Relaxed structures: amorphous SiO2/HfO2 with an oxide layer of 75% La and 25% Be

Each slab has the added oxide between SiO2 below and HfO2 above. Learned potentials melted, quenched and relaxed it. DFT then relaxed only its middle, for up to 12 steps.

A slab (Be2Hf24La6O107Si24), relaxed in r2SCAN:
163
Lattice="10.5 0 0 0 10.5 0 0 0 29" pbc="T T F"
O 3.771 7.743 5.203
O 9.585 5.311 5.306
O 9.465 2.635 5.429
O 9.933 0.17 5.481
O 1.26 6.575 5.48
O 5.697 9.625 5.483
O 1.648 9.165 5.581
O 7.476 1.032 5.844
Si 2.315 7.725 5.899
O 9.752 8.157 5.859
Si 10.224 6.617 6.044
O 6.062 6.858 5.974
Si 5.131 8.196 5.99
Si 9.016 1.282 6.197
O 4.958 1.707 6.18
Si 9.757 3.975 6.234
Si 0.182 9.459 6.197
Si 6.038 0.501 6.306
O 5.662 4.224 6.548
O 0.708 3.971 6.952
Si 4.71 3.021 7.118
O 3.136 3.356 7.146
Si 5.891 5.716 7.148
O 8.655 4.036 7.423
O 2.402 7.455 7.509
O 9.818 6.382 7.616
O 4.741 8.423 7.561
O 9.345 1.273 7.818
O 0.458 9.829 7.772
O 6.136 0.165 7.866
Si 1.774 3.389 8.017
O 4.539 5.926 8.04
O 7.151 5.95 8.137
Si 8.667 5.42 8.257
Si 3.788 7.325 8.316
O 1.317 1.88 8.448
Si 0.189 0.711 8.606
O 5.104 2.772 8.662
O 1.958 4.173 9.393
Si 6.149 10.452 9.463
O 7.409 9.456 9.682
O 9.079 5.073 9.768
O 3.384 7.68 9.819
O 10.461 0.3 10.126
O 4.8 9.761 10.111
Si 5.261 2.692 10.278
La 0.939 8.129 10.267
O 6.152 1.317 10.371
O 5.909 7.374 10.36
O 3.691 2.542 10.732
O 8.634 7.384 10.7
Si 7.264 8.244 10.793
Si 4.62 8.263 10.796
Si 2.679 3.877 10.857
Si 9.314 5.924 11.14
O 5.845 3.773 11.321
O 0.374 6.291 11.329
O 3.251 5.255 11.352
Si 10.425 0.076 11.831
O 1.609 3.323 11.95
O 1.164 9.526 11.884
O 6.699 8.899 12.125
O 3.934 8.42 12.203
O 9.038 9.925 12.155
O 8.704 5.22 12.417
O 0.141 1.408 12.682
Be 7.633 9.967 12.71
La 4.426 0.436 12.935
Si 5.684 4.163 12.976
O 6.837 0.65 13.231
Si 1.325 2.349 13.262
O 6.325 5.641 13.251
La 2.19 5.462 13.509
O 4.244 3.911 13.642
O 6.751 3.175 13.699
Si 7.889 5.885 13.717
Be 4.312 8.07 13.687
O 2.558 1.48 13.831
O 8.315 7.415 13.908
Si 6.837 1.734 14.433
O 0.878 3.396 14.4
O 3.731 6.919 14.395
O 4.838 9.311 14.39
O 1.049 7.012 14.923
O 8.402 5.167 15.073
O 5.39 1.447 15.173
O 8.197 1.694 15.283
La 9.589 7.475 15.82
O 2.588 9.265 15.906
La 3.608 3.068 16.139
La 9.718 3.615 16.134
O 2.743 5.118 16.118
O 10.176 10.129 16.146
Hf 2.714 7.168 16.153
O 6.971 9.761 16.212
Hf 4.958 9.7 16.34
Hf 1.52 0.116 16.859
Hf 8.455 0.307 16.882
O 10.241 5.619 17.128
O 4.463 7.921 17.131
O 3.737 0.589 17.277
O 1.325 2.167 17.286
O 8.41 2.131 17.776
O 1.534 7.46 17.891
O 4.675 2.716 18.335
O 5.719 9.65 18.623
O 8.58 9.646 18.571
O 4.723 5.804 18.715
O 0.999 10.251 18.667
Hf 0.791 5.693 18.817
Hf 4.491 0.758 19.174
O 10.043 4.025 19.159
O 2.207 4.243 19.216
Hf 4.648 7.75 19.197
Hf 1.167 2.515 19.369
Hf 8.349 2.998 19.547
Hf 1.516 8.578 19.633
O 3.367 9.459 19.551
O 6.701 4.079 19.728
Hf 4.753 4.167 19.654
Hf 7.319 9.518 19.946
O 10.397 7.033 19.982
O 6.494 7.618 20.033
O 6.513 1.082 20.058
O 2.88 1.644 20.061
O 9.914 1.677 20.107
O 2.852 7.011 20.09
O 1.206 3.014 21.67
O 4.711 3.013 21.663
O 8.21 3.015 21.666
O 1.211 8.265 21.68
O 4.713 8.266 21.68
O 8.214 8.268 21.681
O 1.21 0.487 21.867
O 4.71 0.486 21.866
O 8.21 0.487 21.874
O 1.212 5.739 21.867
O 4.712 5.739 21.863
O 8.211 5.742 21.868
Hf 2.96 1.603 22.15
Hf 6.46 1.602 22.152
Hf 9.96 1.605 22.156
Hf 2.962 6.856 22.161
Hf 6.461 6.857 22.16
Hf 9.962 6.857 22.162
Hf 4.71 4.266 23.248
Hf 1.21 4.268 23.254
Hf 8.209 4.266 23.252
Hf 1.21 9.521 23.262
Hf 4.71 9.521 23.263
Hf 8.21 9.519 23.267
O 2.962 2.975 23.619
O 6.459 2.972 23.621
O 9.957 2.974 23.627
O 2.96 8.227 23.634
O 6.462 8.225 23.636
O 9.963 8.227 23.637
O 2.96 0.171 23.684
O 6.457 0.168 23.688
O 9.961 0.17 23.688
O 2.962 5.415 23.681
O 6.458 5.414 23.681
O 9.96 5.415 23.682

A slab (Be2Hf24La6O107Si24), relaxed in r2SCAN:
163
Lattice="10.5 0 0 0 10.5 0 0 0 29" pbc="T T F"
O 0.125 0.099 5.204
O 0.422 7.996 5.261
O 2.744 9.601 5.411
O 8.546 9.056 5.507
O 8.246 1.367 5.628
Si 1.164 9.407 5.669
O 7.656 3.997 5.812
O 8.871 6.288 5.771
Si 9.131 0.048 5.91
Si 9.46 7.758 5.991
O 6.388 6.367 6.348
O 4.395 0.877 6.36
O 4.925 8.612 6.425
Si 7.702 5.45 6.547
Si 7.792 2.586 6.618
Si 3.871 9.848 6.595
O 3.899 6.18 7.068
Si 5.206 7.167 7.108
O 3.931 3.467 7.172
O 6.352 2.299 7.271
O 1.158 9.436 7.281
Si 4.771 2.083 7.404
O 9.299 10.493 7.54
O 9.624 7.905 7.627
O 8.867 2.793 7.829
Si 3.706 4.853 8.004
Si 10.282 9.322 8.087
O 7.91 5.144 8.152
O 3.472 9.816 8.183
O 2.251 5.004 8.702
O 5.641 7.363 8.673
O 4.45 1.598 8.917
Si 8.786 3.986 8.94
O 10.306 4.352 9.167
O 4.768 4.98 9.207
Si 4.046 0.15 9.459
O 0.046 9.371 9.689
Si 1.14 4.925 9.822
Si 5.307 6.347 9.919
O 5.37 10.06 10.194
O 8.028 3.58 10.296
O 0.69 6.357 10.445
O 2.915 0.4 10.586
O 1.531 3.974 11.089
O 6.273 5.757 11.109
O 4.368 7.102 11.057
Si 0.154 9.316 11.3
O 8.808 5.724 11.694
Si 8.325 4.176 11.762
Si 10.242 6.471 11.762
Si 5.69 10.316 11.776
O 9.892 0.107 11.919
O 9.949 8.012 11.965
O 1.643 9.221 11.963
O 5.815 1.465 12.059
Si 2.835 10.323 12.105
O 9.698 3.451 12.313
Si 5.226 6.364 12.317
Si 0.711 4.011 12.488
O 6.911 9.621 12.461
O 4.303 9.797 12.54
O 7.151 3.73 12.815
O 0.584 5.621 12.94
O 2.451 0.914 13.217
Si 6.721 2.158 13.2
O 4.273 5.405 13.185
Si 9.245 0.262 13.41
O 8.151 1.44 13.4
O 6.187 7.014 13.43
Be 1.186 1.608 13.582
O 1.36 3.15 13.651
O 8.945 9.402 14.191
O 10.488 0.948 14.315
O 5.983 2.191 14.631
La 6.514 8.975 14.72
La 2.684 5.674 15
La 6.254 5.199 15.11
La 3.681 2.033 15.428
O 3.906 7.892 15.37
O 4.294 4.189 15.637
O 4.723 10.357 15.77
La 10.481 8.958 15.908
Be 6.87 1.984 16.032
La 9.922 2.644 15.993
O 7.337 7.153 16.021
O 7.649 0.598 16.116
O 7.701 3.449 16.105
Si 3.593 9.262 16.142
O 2.189 10.192 16.112
O 1.621 3.602 16.191
O 1.35 7.226 16.212
O 6.098 2.023 17.614
O 0.747 1.753 17.821
O 6.083 5.402 17.759
O 3.51 8.957 17.812
O 8.824 8.995 17.78
O 3.322 1.923 17.882
O 3.277 5.482 17.9
O 6.247 8.961 17.885
O 8.684 2.051 18.034
O 0.804 5.407 18.036
O 8.613 5.401 17.97
Hf 7.32 7.143 18.04
Hf 7.369 0.178 18.076
O 0.939 8.987 18.105
Hf 2.004 3.744 18.189
Hf 7.34 3.743 18.232
Hf 1.922 7.098 18.246
Hf 2.031 0.215 18.332
Hf 4.73 1.974 19.386
Hf 4.683 5.454 19.379
Hf 4.823 8.934 19.441
Hf 9.978 1.894 19.546
Hf 9.911 5.426 19.502
Hf 9.934 8.932 19.523
O 5.846 0.278 19.553
O 5.829 3.684 19.628
O 5.834 7.156 19.569
O 0.574 3.603 19.659
O 0.624 0.207 19.83
O 0.552 7.177 19.752
O 8.539 7.253 19.849
O 3.343 0.171 19.876
O 8.556 0.156 19.86
O 3.324 3.693 19.856
O 3.319 7.254 19.852
O 8.537 3.718 19.951
O 4.444 1.948 21.568
O 9.696 1.95 21.579
O 4.444 5.455 21.573
O 9.695 5.452 21.58
O 4.444 8.948 21.57
O 9.697 8.947 21.579
O 1.917 1.948 21.765
O 7.169 1.95 21.769
O 1.915 5.452 21.76
O 7.17 5.45 21.77
O 1.914 8.946 21.766
O 7.168 8.95 21.772
Hf 3.032 0.198 22.049
Hf 3.033 3.701 22.047
Hf 8.284 0.2 22.062
Hf 8.286 3.7 22.06
Hf 3.035 7.2 22.052
Hf 8.286 7.202 22.063
Hf 0.451 1.948 23.16
Hf 5.694 1.948 23.154
Hf 0.452 5.449 23.161
Hf 5.698 5.45 23.157
Hf 0.449 8.947 23.164
Hf 5.694 8.949 23.158
O 4.401 0.201 23.523
O 9.657 0.201 23.533
O 4.401 3.701 23.522
O 9.656 3.7 23.534
O 4.4 7.208 23.531
O 9.653 7.205 23.54
O 1.599 0.196 23.583
O 6.843 0.2 23.585
O 1.599 3.702 23.577
O 6.843 3.7 23.581
O 1.598 7.195 23.584
O 6.842 7.198 23.585

A slab (Be2Hf24La6O107Si24), relaxed in r2SCAN:
163
Lattice="10.5 0 0 0 10.5 0 0 0 29" pbc="T T F"
O 7.008 1.477 5.266
O 7.602 4.289 5.299
O 7.91 9.407 5.351
O 3.692 1.853 5.466
O 8.846 6.849 5.524
O 3.615 4.779 5.567
O 2.352 7.379 5.642
O 5.194 10.15 5.67
O 0.074 8.82 5.875
Si 6.789 10.482 5.911
Si 7.038 2.917 6.036
O 2.514 9.981 5.968
Si 9.007 8.393 6.077
Si 3.836 0.393 6.22
Si 3.943 3.288 6.221
Si 7.943 5.652 6.172
Si 2.973 6.073 6.389
Si 1.629 8.667 6.363
O 6.534 6.389 6.484
O 5.534 3.272 6.577
O 1.665 5.462 7.14
O 8.116 2.613 7.202
O 4.109 6.675 7.395
O 2.869 3.189 7.451
O 8.678 5.124 7.536
O 6.96 10.434 7.531
O 8.649 8.45 7.676
O 3.984 0.674 7.826
O 0.127 3.354 7.754
Si 5.672 6.67 7.815
Si 1.584 4.051 7.919
Si 9.042 3.619 8.05
O 1.655 8.47 7.989
O 6.181 8.06 8.511
Si 7.398 9.168 8.451
O 5.913 5.393 8.783
Si 3.518 0.204 9.287
O 1.871 0.362 9.327
Si 1.745 9.194 9.437
O 1.722 4.274 9.519
O 8.818 3.466 9.607
O 3.389 9.112 9.74
O 7.771 9.637 9.905
O 4.452 0.952 10.357
Si 6.3 5.659 10.385
O 0.601 8.813 10.502
O 7.851 6.109 10.627
O 10.41 5.731 10.84
O 2.589 6.315 10.818
Si 9.206 2.61 10.918
Si 1.443 5.145 10.85
O 8.034 1.518 11.049
O 0.129 2.005 11.142
O 5.23 6.716 11.058
O 6.252 4.291 11.251
Si 7.854 10.446 11.281
Si 9.007 5.489 11.606
Si 5.072 0.839 11.846
Si 3.831 6.421 11.874
O 8.914 3.818 12.024
Si 0.11 9.205 12.035
O 6.39 10.415 11.994
O 9.05 9.758 12.096
O 1.616 4.29 12.193
O 5.074 2.369 12.337
O 4.139 4.903 12.512
Si 5.433 3.922 12.599
La 1.776 1.943 12.709
O 1.137 10.236 12.71
O 3.989 0.168 12.847
O 8.821 5.879 13.147
O 0.116 7.968 13.055
O 3.316 7.202 13.174
O 6.05 4.026 14.09
Hf 9.043 3.88 14.225
O 0.395 3.254 14.422
La 2.367 5.117 14.411
Si 4.174 0.177 14.497
La 1.811 8.627 14.621
O 3.438 3.1 14.724
O 8.235 2.189 14.78
La 8.925 7.644 14.846
O 5.328 1.228 14.914
O 2.649 0.435 14.953
Be 6.101 8.58 14.98
O 4.626 9.184 14.987
Be 5 2.874 15.073
O 7.234 9.638 15.136
O 0.477 6.604 15.416
O 6.495 7.159 15.38
O 8.508 5.183 15.644
Hf 7.23 0.945 15.925
O 0.067 9.422 15.92
Hf 6.363 5.214 16.152
O 4.38 5.551 16.294
La 1.698 2.223 16.43
O 5.865 3.07 16.463
O 1.534 4.621 16.596
Hf 10.339 5.641 17.188
O 8.637 0.556 17.437
O 2.867 7.519 17.462
La 4.731 8.87 17.543
O 3.507 0.573 17.611
O 9.281 7.548 17.558
O 6.163 0.459 17.736
O 3.376 3.338 17.736
O 9.507 3.93 17.767
Hf 3.093 5.286 17.81
Hf 10.151 9.719 17.801
O 6.967 5.303 18.028
O 0.838 0.889 18.142
Hf 4.868 2.095 18.141
O 1.097 6.016 18.697
O 6.325 8.093 18.769
O 6.558 2.513 19.2
Hf 8.111 3.963 19.161
Hf 8.025 7.444 19.202
O 1.019 9.138 19.205
Hf 2.415 0.356 19.322
Hf 7.665 0.734 19.278
Hf 2.185 7.525 19.403
O 3.65 5.956 19.623
O 8.783 9.355 19.584
O 3.592 9.192 19.697
O 3.772 1.857 19.817
O 8.978 2.114 19.772
O 8.922 5.71 19.804
O 7.747 0.448 21.41
O 2.497 0.465 21.411
O 7.747 3.948 21.405
O 2.498 3.959 21.404
O 2.497 7.467 21.407
O 7.747 7.451 21.408
O 5.026 0.456 21.603
O 10.276 0.458 21.606
O 5.026 3.956 21.6
O 10.276 3.955 21.606
O 5.026 7.459 21.602
O 10.274 7.46 21.607
Hf 3.911 2.206 21.889
Hf 9.162 2.205 21.892
Hf 3.914 5.707 21.886
Hf 9.164 5.705 21.891
Hf 3.91 9.208 21.893
Hf 9.16 9.207 21.895
Hf 1.247 0.461 22.997
Hf 6.496 0.451 22.994
Hf 1.252 3.958 22.992
Hf 6.499 3.95 22.99
Hf 1.249 7.461 22.994
Hf 6.497 7.451 22.993
O 0.101 2.21 23.422
O 2.545 2.214 23.366
O 5.35 2.204 23.417
O 7.791 2.199 23.363
O 0.107 5.71 23.417
O 2.547 5.711 23.358
O 5.354 5.704 23.414
O 7.796 5.695 23.363
O 0.1 9.213 23.423
O 2.542 9.212 23.368
O 5.349 9.204 23.421
O 7.791 9.196 23.369

A slab (Be2Hf24La6O107Si24), relaxed in r2SCAN:
163
Lattice="10.5 0 0 0 10.5 0 0 0 29" pbc="T T F"
O 0.666 5.363 5.127
O 9.705 2.914 5.209
O 2.442 7.147 5.497
O 10.183 0.298 5.636
O 4.953 0.424 5.567
O 7.594 1.298 5.647
O 0.193 8.203 5.733
O 2.316 9.972 5.734
Si 10.303 4.247 5.942
Si 9.18 1.547 5.986
O 4.221 5.457 5.975
Si 0.956 6.766 5.95
O 5.508 2.968 6.103
Si 6.073 1.426 6.25
O 6.653 5.391 6.24
O 4.506 8.368 6.195
Si 0.749 9.684 6.199
Si 3.874 9.891 6.27
O 9.153 5.271 6.401
Si 3.725 6.947 6.433
Si 5.353 4.503 6.62
Si 7.882 5.614 7.246
O 0.578 3.699 7.264
O 0.909 6.389 7.549
O 9.308 1.839 7.584
O 6.154 0.969 7.815
O 0.769 9.697 7.832
O 3.804 10.355 7.834
O 7.91 7.113 7.896
O 3.369 6.848 8.029
O 5.13 4.514 8.241
Si 10.492 2.656 8.359
O 7.689 4.542 8.467
O 1.204 1.643 8.737
Si 2.011 6.292 8.735
Si 4.909 0.551 8.784
Si 0.708 0.113 9.153
Si 6.313 4.716 9.357
O 2.235 4.841 9.442
O 4.19 1.8 9.541
Si 7.681 7.213 9.506
O 9.646 0.022 9.628
O 9.968 3.317 9.729
O 7.63 8.795 9.776
O 6.355 6.32 9.857
O 1.665 7.346 9.935
O 5.405 10.099 9.966
O 8.853 6.642 10.488
O 1.524 10.233 10.505
Si 8.633 9.755 10.596
O 6.347 3.843 10.665
Si 2.506 4.577 11.034
Si 4.095 2.093 11.121
O 7.638 0.344 11.321
Si 10.285 3.159 11.31
O 3.803 3.66 11.351
Si 6.027 10.477 11.401
Si 1.855 7.235 11.565
O 0.109 1.586 11.708
O 1.171 3.919 11.66
O 2.852 5.954 11.776
O 9.356 8.884 11.76
Si 1.438 0.603 11.892
O 2.836 1.442 11.935
O 5.353 1.395 11.903
Si 9.379 7.234 11.956
O 0.401 6.76 12.135
O 9.033 3.513 12.233
O 5.81 9.193 12.319
O 2.373 8.446 12.432
La 7.08 4.84 12.598
O 8.441 6.602 13.078
O 1.265 0.124 13.4
La 8.69 1.458 13.678
Si 5.786 9.223 13.967
O 7.071 3.166 14.255
O 7.189 10.016 14.33
Hf 1.788 8.752 14.389
O 4.464 10.062 14.354
O 5.769 7.762 14.616
O 10.477 8.285 14.74
La 3.278 1.335 14.783
O 2.558 7.088 15.111
O 9.803 2.296 15.323
O 5.079 5.212 15.583
Be 7.896 9.574 15.644
O 2.142 10.118 15.933
O 4.71 2.495 15.954
Hf 6.312 3.62 15.999
La 9.872 6.673 16.152
Hf 3.274 5.738 16.339
O 7.908 8.2 16.277
O 7.521 5.407 16.408
Hf 6.264 6.947 16.411
O 8.214 0.238 16.57
O 1.322 5.184 16.645
Hf 9.259 1.84 17.123
O 4.241 7.08 17.387
O 7.415 2.828 17.577
O 0.518 8.29 17.758
O 0.217 0.635 17.883
Hf 1.729 9.87 17.856
O 0.017 3.123 18.195
O 3.406 4.501 18.171
O 6.677 7.442 18.337
O 3.704 9.529 18.303
Hf 1.329 4.681 18.609
La 7.47 9.568 18.67
O 10.027 5.919 18.768
Be 4.489 4.567 19.335
O 5.826 0.831 19.353
O 2.2 0.878 19.387
O 8.782 1.142 19.372
Hf 3.828 7.466 19.412
O 2.043 6.373 19.515
Hf 7.16 2.397 19.61
Hf 0.299 7.545 19.624
Hf 0.403 1.824 19.672
La 7.498 5.929 19.776
O 5.012 5.955 19.779
Hf 4.047 0.159 19.886
O 5.513 3.555 20.003
O 8.955 8.399 20.072
O 1.933 8.818 20.099
O 1.622 3.4 20.172
O 8.588 3.711 20.202
O 5.13 8.891 20.224
O 0.115 2.124 21.785
O 3.618 2.122 21.78
O 7.116 2.126 21.779
O 0.123 7.375 21.767
O 3.618 7.373 21.777
O 7.117 7.375 21.77
O 0.123 4.65 21.969
O 3.62 4.649 21.97
O 7.121 4.653 21.968
O 0.121 9.905 21.963
O 3.622 9.901 21.976
O 7.119 9.903 21.971
Hf 8.87 8.79 22.249
Hf 1.871 3.534 22.263
Hf 5.37 3.536 22.259
Hf 8.869 3.538 22.264
Hf 1.87 8.787 22.255
Hf 5.371 8.787 22.261
Hf 0.119 0.869 23.365
Hf 3.621 0.873 23.365
Hf 7.12 0.874 23.363
Hf 0.123 6.127 23.353
Hf 3.622 6.12 23.36
Hf 7.121 6.125 23.355
O 1.87 2.166 23.739
O 5.368 2.167 23.734
O 8.864 2.17 23.741
O 1.865 7.418 23.73
O 5.374 7.415 23.733
O 8.871 7.421 23.72
O 1.873 4.976 23.785
O 5.371 4.974 23.784
O 8.872 4.981 23.783
O 1.867 10.224 23.784
O 5.373 10.224 23.791
O 8.872 10.226 23.781

A slab (Be2Hf24La6O107Si24), relaxed in r2SCAN:
163
Lattice="10.5 0 0 0 10.5 0 0 0 30" pbc="T T F"
O 9.567 7.525 5.511
O 6.724 8.22 5.49
O 1.742 6.793 5.967
O 4.538 7.1 6.011
Si 8.147 7.855 6.279
Si 5.357 8.448 6.428
Si 0.199 6.823 6.489
O 7.968 3.675 6.66
O 10.166 5.298 6.739
Si 3.17 6.574 6.739
O 4.016 9.436 6.77
O 5.403 3.307 6.94
O 6.979 1.038 6.952
O 3.407 5.007 6.991
O 7.877 6.436 7.124
O 8.493 9.266 7.061
Si 6.842 2.643 7.288
Si 8.683 5.002 7.345
O 6.141 8.973 7.785
Si 7.304 10.127 7.773
Si 4.506 4.257 7.906
O 0.11 7.643 7.891
O 3.148 7.397 8.144
Si 3.329 9.028 8.219
O 1.824 9.548 8.468
O 5.345 5.358 8.82
O 6.963 2.756 8.898
O 3.683 3.305 8.918
O 8.854 4.557 8.918
Si 0.592 8.653 9.055
O 7.638 0.006 9.299
O 9.391 1.949 9.545
O 4.172 9.455 9.534
O 10.077 9.801 9.538
Si 8.312 3.211 9.727
Si 9.043 0.44 9.982
O 0.909 7.688 10.302
Si 5.217 5.753 10.403
Si 3.666 3.119 10.541
O 4.4 7.137 10.752
Si 4.625 8.77 10.918
O 8.963 6.689 10.984
O 4.523 4.434 11.098
O 4.077 1.671 11.156
O 2.214 3.372 11.167
O 7.872 3.388 11.226
O 0.449 5.172 11.165
O 6.52 5.949 11.332
Si 0.049 6.733 11.276
O 6.169 8.998 11.416
O 8.918 0.486 11.578
O 3.718 9.585 11.982
Si 1.524 4.458 12.115
Si 7.92 6.197 12.129
Si 3.649 0.666 12.414
Be 7.474 3.493 12.728
O 2.473 5.653 12.72
O 2.054 0.859 12.766
O 0.341 7.256 12.776
Si 6.764 8.822 12.924
O 7.794 7.572 13.024
Si 8.658 0.766 13.127
O 8.148 4.994 13.178
O 0.896 3.707 13.418
O 6.002 3.478 13.525
Be 1.581 6.679 13.52
O 7.587 10.088 13.506
O 4.593 0.95 13.679
O 8.066 2.166 13.658
La 4.712 5.275 13.725
O 10.087 0.456 13.864
O 5.513 8.415 13.86
Si 1.202 0.636 14.12
Hf 5.928 1.887 14.914
Si 1.597 3.516 14.915
La 10.104 8.261 14.93
O 3.084 4.144 14.984
O 1.526 6.973 14.971
O 1.551 9.849 14.999
O 1.57 1.875 15.132
Si 5.527 8.168 15.497
La 8.823 4.267 15.56
O 4.852 6.706 15.626
O 8.919 6.428 15.738
O 6.972 0.645 16.032
O 0.62 4.155 15.997
O 7.075 8.302 16.011
O 6.662 3.4 16.24
O 4.818 9.413 16.257
O 4.482 1.951 16.464
La 2.582 6.044 16.802
La 2.81 0.116 16.89
O 9.723 8.42 17.308
Hf 8.12 7.184 17.469
O 2.624 8.294 17.62
Hf 6.37 10.079 17.603
Hf 5.468 3.047 17.781
O 8.028 5.204 17.977
O 4.491 4.819 18.088
O 6.528 8.148 18.419
O 1.224 5.545 18.523
O 6.105 1.319 18.677
O 4.429 10.027 18.833
O 1.141 10.226 18.799
O 8.281 10.236 18.809
Hf 10.006 8.999 19.223
O 2.817 1.801 19.379
Hf 2.977 8.662 19.481
O 8.749 7.317 19.572
O 10.077 2.059 19.89
O 7.674 3.028 19.86
Hf 8.195 4.857 19.905
O 4.211 7.183 19.909
O 4.966 3.108 19.992
Hf 4.511 5.073 20.047
O 1.105 7.92 20.089
Hf 4.599 1.101 20.241
Hf 1.213 1.103 20.292
Hf 8.286 1.17 20.258
Hf 1.068 5.938 20.349
La 6.552 7.986 20.621
O 6.433 5.457 20.734
O 2.741 4.971 20.927
O 9.912 4.991 20.903
O 9.856 10.237 20.916
O 6.396 10.465 20.941
O 2.941 10.275 20.955
O 1.131 1.184 22.563
O 4.643 1.185 22.56
O 8.136 1.191 22.56
O 1.14 6.433 22.555
O 4.635 6.436 22.558
O 8.135 6.438 22.555
O 4.636 3.906 22.748
O 1.137 3.904 22.751
O 8.136 3.911 22.755
O 1.135 9.156 22.752
O 4.636 9.158 22.757
O 8.135 9.161 22.751
Hf 2.886 5.022 23.038
Hf 6.385 5.025 23.038
Hf 9.888 5.023 23.038
Hf 2.885 10.27 23.043
Hf 6.386 10.276 23.045
Hf 9.885 10.276 23.044
Hf 1.135 2.437 24.146
Hf 4.637 2.439 24.142
Hf 8.136 2.438 24.147
Hf 1.135 7.684 24.141
Hf 4.635 7.685 24.144
Hf 8.135 7.689 24.14
O 2.888 1.142 24.512
O 6.39 1.144 24.52
O 9.883 1.143 24.521
O 2.886 6.389 24.513
O 6.385 6.393 24.512
O 9.888 6.392 24.509
O 2.887 3.584 24.568
O 6.383 3.587 24.567
O 9.887 3.586 24.57
O 2.882 8.832 24.571
O 6.386 8.834 24.57
O 9.884 8.833 24.568

A slab (Be2Hf24La6O107Si24), relaxed in r2SCAN:
163
Lattice="10.5 0 0 0 10.5 0 0 0 29" pbc="T T F"
O 8.241 4.316 5.166
O 5.349 4.508 5.299
O 0.232 5.026 5.285
O 10.277 2.437 5.688
O 2.716 5.594 5.699
O 0.695 7.567 5.756
Si 9.689 3.949 5.872
O 0.072 10.287 5.934
Si 6.854 4.629 5.981
O 8.18 1.117 6.128
Si 1.188 6.043 6.103
O 2.595 9.152 6.115
Si 3.985 4.705 6.224
O 5.634 1.477 6.348
Si 0.996 9.025 6.422
Si 9.772 1.103 6.486
O 3.477 3.138 6.463
O 6.851 6.189 6.491
O 5.046 8.304 6.927
Si 7.044 1.832 7.043
O 6.988 3.467 7.132
Si 4.295 1.884 7.16
Si 3.743 9.258 7.264
Si 5.669 6.847 7.43
O 3.729 0.395 7.477
O 9.613 4.097 7.499
O 4.532 5.652 7.475
O 0.929 5.877 7.714
O 0.747 9.041 8.033
O 9.845 1.242 8.137
O 8.323 9.097 8.386
O 7.288 1.22 8.539
O 4.702 2.615 8.544
Si 10.188 5.199 8.537
O 3.22 8.6 8.657
Si 8.583 0.223 8.849
O 8.946 6.193 8.822
O 6.398 7.083 8.855
Si 8.001 7.555 9.092
Si 1.755 9.06 9.311
O 2.615 3.577 9.428
O 1.757 0.088 9.932
Si 4.035 2.958 9.949
O 0.148 4.527 9.932
O 1.288 8.04 10.427
O 8.717 0.079 10.476
Si 1.537 3.962 10.571
O 8.186 7.913 10.655
O 5.039 3.868 10.812
O 3.602 1.684 10.885
Si 2.096 1.117 11.137
O 1.093 2.466 11.245
O 2.276 4.992 11.504
Si 8.277 9.311 11.473
O 6.733 9.63 11.978
O 7.276 3.765 12.245
Si 5.738 4.262 12.218
La 2.09 7.108 12.23
O 5.648 5.908 12.364
O 2.019 0.335 12.542
O 9.256 9.233 12.689
O 4.437 8.281 12.849
La 9.083 2.768 12.931
Si 5.839 9.172 13.223
O 4.913 3.762 13.517
O 0.862 5.711 13.476
Si 5.168 6.89 13.535
Si 1.328 0.085 14.007
Be 9.755 8.733 14.041
O 6.407 7.847 14.054
O 0.964 8.975 14.099
O 5.493 10.452 14.117
O 0.075 1.141 14.175
O 4.069 6.239 14.544
O 7.381 1.881 14.66
O 9.416 4.419 14.684
Si 10.347 5.784 14.655
O 9.472 7.162 14.675
Si 5.995 1.143 15.113
O 2.471 0.311 15.17
Hf 4.263 4.116 15.342
O 9.145 9.431 15.39
O 4.7 2.072 15.477
O 0.594 6.043 16.133
La 9.205 0.999 16.225
La 3.042 8.179 16.179
O 2.488 3.562 16.396
O 6.342 0.347 16.54
O 5.644 4.834 16.464
La 7.936 4.586 16.605
Hf 9.807 8.035 16.616
Hf 2.805 1.388 16.854
O 5.219 8.08 16.891
O 0.851 1.025 17.242
O 1.017 8.822 17.224
Be 5.513 9.54 17.255
O 8.591 6.728 17.538
O 3.907 10.195 17.457
Hf 1.146 4.705 17.639
O 7.696 2.485 17.69
O 10.029 3.602 17.749
O 4.414 2.474 17.975
O 3.131 6.466 17.981
O 9.154 9.784 18.046
Hf 6.134 1.401 18.414
La 5.681 6.465 18.605
O 0.574 6.391 18.826
O 6.043 9.86 18.783
Hf 0.68 10.238 18.867
O 7.695 4.787 19.06
O 2.421 0.946 19.152
O 2.105 4.319 19.338
Hf 8.851 2.949 19.499
Hf 9.056 6.375 19.561
O 2.072 8.819 19.587
Hf 3.869 9.913 19.572
Hf 3.546 3.046 19.694
Hf 2.382 6.821 19.73
O 7.386 7.716 19.716
O 7.524 1.234 19.847
Hf 8.05 9.596 19.754
O 10.111 1.161 19.978
O 4.786 1.215 20.136
O 4.744 4.566 20.075
O 4.418 7.983 20.058
O 9.853 8.38 20.105
O 9.902 4.569 20.216
O 3.468 2.907 21.734
O 8.718 2.901 21.735
O 3.467 6.402 21.734
O 8.717 6.405 21.734
O 3.466 9.901 21.733
O 8.716 9.903 21.735
O 0.748 2.902 21.93
O 5.996 2.902 21.932
O 0.746 6.398 21.931
O 5.996 6.404 21.929
O 0.744 9.901 21.931
O 5.997 9.903 21.931
Hf 4.884 1.152 22.215
Hf 10.133 1.152 22.217
Hf 10.133 4.65 22.217
Hf 4.882 4.653 22.217
Hf 10.132 8.149 22.216
Hf 4.882 8.153 22.216
Hf 2.22 2.901 23.32
Hf 7.47 2.902 23.321
Hf 2.22 6.399 23.32
Hf 7.468 6.402 23.319
Hf 2.219 9.9 23.318
Hf 7.47 9.902 23.322
O 1.075 1.152 23.743
O 3.516 1.153 23.686
O 6.324 1.152 23.746
O 8.767 1.155 23.692
O 1.073 4.65 23.747
O 3.516 4.655 23.693
O 6.323 4.654 23.744
O 8.764 4.653 23.689
O 1.075 8.15 23.741
O 3.517 8.152 23.691
O 6.325 8.155 23.743
O 8.768 8.152 23.693
